Relaxed structures from a DFT study of C on Si's site next to F on C's site in SiC (P63mc); 4H polytype

They can include metastable forms, forms that only their symmetry keeps from distorting, and reference structures, such as a clean host or a free molecule. Many lattices were held, and may come from another functional. Learned potentials proposed many of the starting structures, and made any amorphous part.

A supercell with the defect (48 C, 1 F and 47 Si atoms, charge -1), relaxed in r2SCAN:
96
Lattice="9.2337 5.3311 0 -9.2337 5.3311 0 0 5.3311 10.0772" pbc="T T T"
Si 1.521 2.649 0.006
Si -1.532 8.022 -0.001
Si 0.249 10.524 0.032
Si -1.736 2.59 0.069
Si 6.113 5.536 0.076
C -1.554 2.662 1.937
C 1.536 2.661 1.895
C -6.141 5.332 1.888
C -3.076 5.332 1.879
C -0.006 5.32 1.879
C 3.073 5.33 1.893
C 6.138 5.341 1.947
C -4.616 8.009 1.879
C -1.537 7.997 1.882
C 1.551 7.986 1.88
C 4.618 7.997 1.898
C 0.01 10.655 1.87
Si -0.003 1.777 2.525
Si -4.605 4.443 2.534
Si -1.542 4.438 2.523
Si 1.534 4.441 2.528
Si 4.609 4.442 2.537
Si -6.151 7.111 2.518
Si -3.08 7.111 2.509
Si 0.004 7.104 2.507
Si 3.085 7.104 2.533
Si -1.546 9.768 2.525
Si 1.561 9.761 2.529
Si 6.148 7.109 2.571
C -1.542 4.424 4.393
C 1.526 4.446 4.411
C -6.158 7.108 4.411
C -3.097 7.118 4.379
C 0.02 7.116 4.379
C 3.086 7.111 4.428
C -4.628 9.771 4.426
C -1.536 9.758 4.409
C 1.547 9.771 4.418
C 4.634 9.78 4.416
C -0.003 12.423 4.421
C 6.15 7.104 4.45
Si 3.064 5.33 5.042
Si -0.052 5.361 5.037
Si -1.541 7.929 5.042
Si -7.702 8.003 5.033
Si -4.618 7.994 5.032
Si 1.537 7.991 5.038
Si 7.694 8 5.043
Si -3.074 10.646 5.041
Si -0.008 10.64 5.044
Si 3.097 10.664 5.035
Si -3.021 5.37 5.05
Si 4.626 8.016 5.057
C -1.537 6.219 6.78
C -2.932 5.429 6.917
C -0.134 5.411 6.894
C -1.548 7.824 6.908
C -4.622 7.997 6.92
C 1.537 7.994 6.933
C 4.649 8.037 6.946
C -3.066 10.629 6.925
C -0.014 10.612 6.936
C -6.178 10.67 6.929
C 3.11 10.667 6.921
C -1.535 13.331 6.937
C 1.522 13.343 6.924
Si 1.483 6.216 7.546
Si 1.535 11.534 7.548
Si -0.023 14.27 7.544
Si -3.059 8.826 7.551
Si -0.051 8.797 7.57
Si -6.16 8.89 7.552
Si 3.08 8.893 7.56
Si 6.207 8.977 7.571
Si -1.54 11.543 7.556
Si -4.604 11.563 7.55
Si 4.677 11.563 7.553
F -0.911 5.888 9.232
C -3.142 8.923 9.446
C 1.516 11.5 9.445
C -4.577 11.599 9.447
C -1.544 11.561 9.449
C 4.546 11.585 9.45
C 1.623 6.213 9.456
C -0.085 8.78 9.474
C -6.168 8.897 9.45
C 3.063 8.89 9.454
C 6.205 9.014 9.474
C 0.047 14.158 9.453
Si -4.649 8.014 10.076
Si 4.643 8.062 10.069
Si -0.037 10.608 10.069
Si -6.092 10.678 10.072
Si -3.076 10.682 10.067
Si 3.058 10.654 10.074
Si 1.56 13.272 10.068

A supercell with the defect (48 C, 1 F and 47 Si atoms, charge -1), relaxed in HSE06:
96
Lattice="9.2337 5.3311 0 -9.2337 5.3311 0 0 5.3311 10.0772" pbc="T T T"
Si 1.52 2.649 0.006
Si 0.253 10.522 0.034
Si -1.739 2.587 0.07
Si 6.113 5.541 0.077
C -1.554 2.661 1.938
C 1.536 2.661 1.895
C -6.14 5.332 1.888
C -3.075 5.332 1.879
C -0.006 5.319 1.878
C 3.073 5.329 1.893
C 6.138 5.341 1.948
C -4.616 8.009 1.878
C -1.537 7.997 1.881
C 1.552 7.986 1.88
C 4.618 7.997 1.897
C 0.012 10.654 1.872
Si -0.003 1.776 2.526
Si -4.604 4.443 2.534
Si -1.542 4.438 2.523
Si 1.533 4.441 2.528
Si 4.609 4.442 2.537
Si -6.151 7.111 2.518
Si -3.08 7.111 2.508
Si 0.005 7.103 2.506
Si 3.085 7.104 2.533
Si -1.545 9.768 2.525
Si 1.562 9.76 2.53
Si 6.148 7.109 2.571
C -1.542 4.424 4.393
C 1.525 4.446 4.412
C -6.159 7.108 4.411
C -3.097 7.119 4.379
C 0.02 7.116 4.379
C 3.087 7.111 4.428
C -4.629 9.771 4.426
C -1.536 9.757 4.409
C 1.548 9.771 4.419
C 4.635 9.78 4.415
C -0.002 12.422 4.422
C 6.15 7.104 4.451
Si 3.063 5.33 5.041
Si -0.054 5.363 5.039
Si -1.541 7.927 5.043
Si -7.702 8.004 5.033
Si -4.618 7.994 5.031
Si 1.537 7.991 5.038
Si 7.694 8 5.043
Si -3.074 10.645 5.04
Si -0.008 10.639 5.044
Si 3.098 10.664 5.035
Si -3.019 5.371 5.051
Si 4.627 8.017 5.056
C -1.538 6.22 6.778
C -2.926 5.433 6.916
C -0.141 5.416 6.897
C -1.548 7.817 6.908
C -4.623 7.998 6.92
C 1.538 7.994 6.933
C 4.65 8.039 6.947
C -3.066 10.628 6.925
C -0.014 10.611 6.937
C -6.179 10.671 6.929
C 3.111 10.668 6.921
C -1.535 13.331 6.937
C 1.521 13.344 6.924
Si 1.481 6.217 7.546
Si -3.058 8.824 7.549
Si 1.535 11.535 7.548
Si -0.025 14.272 7.544
Si -0.053 8.795 7.569
Si -6.161 8.89 7.551
Si 3.08 8.893 7.56
Si 6.208 8.98 7.57
Si -1.54 11.543 7.555
Si -4.604 11.563 7.55
Si 4.679 11.563 7.551
F -0.912 5.889 9.246
C -3.142 8.923 9.445
C 1.515 11.498 9.445
C -4.577 11.6 9.447
C -1.544 11.562 9.449
C 4.545 11.585 9.449
C 1.624 6.213 9.456
C -0.089 8.777 9.474
C -6.168 8.897 9.45
C 3.062 8.889 9.454
C 6.206 9.019 9.474
C 0.048 14.157 9.453
Si -4.648 8.014 10.075
Si 4.644 8.064 10.068
Si -0.039 10.606 10.068
Si -6.091 10.678 10.071
Si -3.076 10.682 10.066
Si 3.057 10.654 10.074
Si 1.56 13.271 10.067
Si -1.532 13.354 10.075

A supercell with the defect (48 C, 1 F and 47 Si atoms, charge -1), relaxed in PBEsol:
96
Lattice="9.2337 5.3311 0 -9.2337 5.3311 0 0 5.3311 10.0772" pbc="T T T"
Si 1.522 2.652 0.006
Si 0.255 10.522 0.04
Si -1.725 2.592 0.065
Si 6.116 5.528 0.073
C -1.55 2.66 1.935
C 1.537 2.661 1.896
C -6.141 5.332 1.887
C -3.075 5.33 1.878
C -0.005 5.32 1.877
C 3.075 5.329 1.892
C 6.141 5.339 1.946
C -4.615 8.008 1.877
C -1.537 7.996 1.881
C 1.552 7.986 1.879
C 4.62 7.996 1.896
C 0.012 10.654 1.877
Si -0.001 1.777 2.528
Si -4.606 4.441 2.531
Si -1.541 4.438 2.521
Si 1.535 4.441 2.527
Si 4.61 4.441 2.536
Si -6.149 7.111 2.517
Si -3.08 7.11 2.507
Si 0.004 7.103 2.505
Si 3.086 7.104 2.533
Si -1.544 9.768 2.525
Si 1.563 9.759 2.531
Si 6.15 7.109 2.567
C -1.544 4.428 4.395
C 1.526 4.445 4.413
C -6.158 7.107 4.41
C -3.095 7.116 4.381
C 0.016 7.115 4.38
C 3.085 7.11 4.428
C 6.15 7.104 4.449
C -4.63 9.77 4.426
C -1.536 9.76 4.411
C 1.546 9.77 4.419
C 4.63 9.777 4.414
C -0.003 12.424 4.422
Si 3.064 5.331 5.044
Si -3.035 5.364 5.043
Si -0.045 5.358 5.033
Si -1.541 7.941 5.036
Si -7.702 8.002 5.034
Si -4.618 7.993 5.034
Si 1.535 7.99 5.04
Si 7.693 8.001 5.044
Si -3.077 10.647 5.041
Si -0.006 10.642 5.046
Si 3.094 10.664 5.036
Si 4.624 8.013 5.056
C -1.54 6.219 6.828
C -2.911 5.441 6.917
C -0.16 5.426 6.899
C -1.547 7.799 6.908
C -4.622 7.997 6.921
C 1.537 7.994 6.934
C 4.651 8.04 6.946
C -3.066 10.626 6.924
C -0.014 10.609 6.937
C -6.183 10.671 6.93
C 3.112 10.669 6.92
C -1.536 13.331 6.937
C 1.519 13.346 6.924
Si 1.475 6.214 7.545
Si -3.054 8.824 7.548
Si 1.535 11.535 7.546
Si -4.605 11.563 7.548
Si 4.682 11.559 7.55
Si -0.025 14.279 7.544
Si -0.054 8.797 7.569
Si -6.161 8.89 7.552
Si 3.08 8.894 7.56
Si 6.205 8.981 7.57
Si -1.541 11.543 7.555
F -0.93 5.904 9.248
C -3.138 8.921 9.442
C 1.516 11.498 9.444
C -4.575 11.601 9.445
C -1.543 11.561 9.448
C 4.549 11.584 9.446
C 1.622 6.217 9.454
C -0.084 8.781 9.474
C -6.168 8.897 9.45
C 3.063 8.89 9.454
C 6.206 9.016 9.473
C 0.044 14.159 9.451
Si -4.645 8.012 10.075
Si 4.646 8.064 10.066
Si -0.037 10.606 10.066
Si -6.091 10.679 10.07
Si -3.075 10.68 10.065
Si 3.06 10.654 10.073
Si 1.561 13.272 10.066
Si -1.534 13.351 10.074

A supercell with the defect (48 C, 1 F and 47 Si atoms, charge -1), relaxed in RPBE:
96
Lattice="9.2337 5.3311 0 -9.2337 5.3311 0 0 5.3311 10.0772" pbc="T T T"
Si 1.52 2.652 0.006
Si 0.257 10.52 0.041
Si -1.737 2.584 0.067
Si 6.117 5.541 0.075
C -1.55 2.66 1.936
C 1.537 2.661 1.895
C -6.14 5.332 1.888
C -3.075 5.331 1.878
C -0.005 5.319 1.877
C 3.074 5.329 1.892
C 6.141 5.339 1.947
C -4.615 8.009 1.877
C -1.536 7.997 1.881
C 1.552 7.985 1.879
C 4.62 7.996 1.896
C 0.012 10.654 1.877
Si -0.001 1.776 2.528
Si -4.605 4.441 2.533
Si -1.541 4.437 2.521
Si 1.534 4.44 2.527
Si 4.611 4.441 2.536
Si -6.149 7.111 2.517
Si -3.08 7.11 2.507
Si 0.005 7.103 2.505
Si 3.086 7.104 2.533
Si -1.544 9.767 2.526
Si 1.564 9.759 2.531
Si 6.15 7.109 2.569
C -1.543 4.425 4.394
C 1.525 4.446 4.412
C -6.158 7.108 4.41
C -3.096 7.118 4.379
C 0.019 7.116 4.379
C 3.086 7.111 4.428
C -4.629 9.771 4.426
C -1.536 9.758 4.411
C 1.548 9.77 4.419
C 4.634 9.778 4.415
C -0.003 12.423 4.422
C 6.15 7.104 4.45
Si 3.064 5.33 5.042
Si -3.029 5.367 5.046
Si -0.047 5.359 5.034
Si -1.541 7.936 5.039
Si -7.702 8.002 5.034
Si -4.618 7.994 5.033
Si 1.536 7.99 5.04
Si 7.694 8 5.044
Si -3.076 10.646 5.04
Si -0.006 10.64 5.046
Si 3.096 10.664 5.035
Si 4.626 8.014 5.057
C -1.539 6.219 6.804
C -2.92 5.436 6.919
C -0.148 5.419 6.898
C -1.548 7.81 6.911
C -4.622 7.997 6.92
C 1.537 7.994 6.934
C 4.65 8.039 6.947
C -3.066 10.627 6.924
C -0.014 10.609 6.937
C -6.18 10.671 6.929
C 3.112 10.668 6.92
C -1.536 13.331 6.938
C 1.52 13.344 6.924
Si 1.479 6.214 7.545
Si -3.055 8.825 7.548
Si 1.535 11.534 7.546
Si -4.604 11.563 7.548
Si 4.679 11.56 7.55
Si -0.022 14.275 7.543
Si -0.054 8.797 7.571
Si -6.161 8.89 7.552
Si 3.08 8.894 7.56
Si 6.205 8.98 7.572
Si -1.54 11.543 7.555
F -0.935 5.901 9.248
C -6.169 8.898 9.45
C -3.141 8.924 9.441
C 1.514 11.497 9.444
C -4.576 11.603 9.445
C -1.544 11.562 9.448
C 4.545 11.584 9.446
C 1.623 6.217 9.453
C -0.09 8.777 9.475
C 3.062 8.889 9.454
C 6.206 9.022 9.474
C 0.045 14.157 9.45
Si -4.646 8.013 10.074
Si 4.646 8.067 10.066
Si -0.039 10.604 10.066
Si -6.09 10.679 10.07
Si -3.075 10.682 10.065
Si 3.058 10.654 10.073
Si 1.561 13.27 10.066
Si -1.535 13.353 10.074
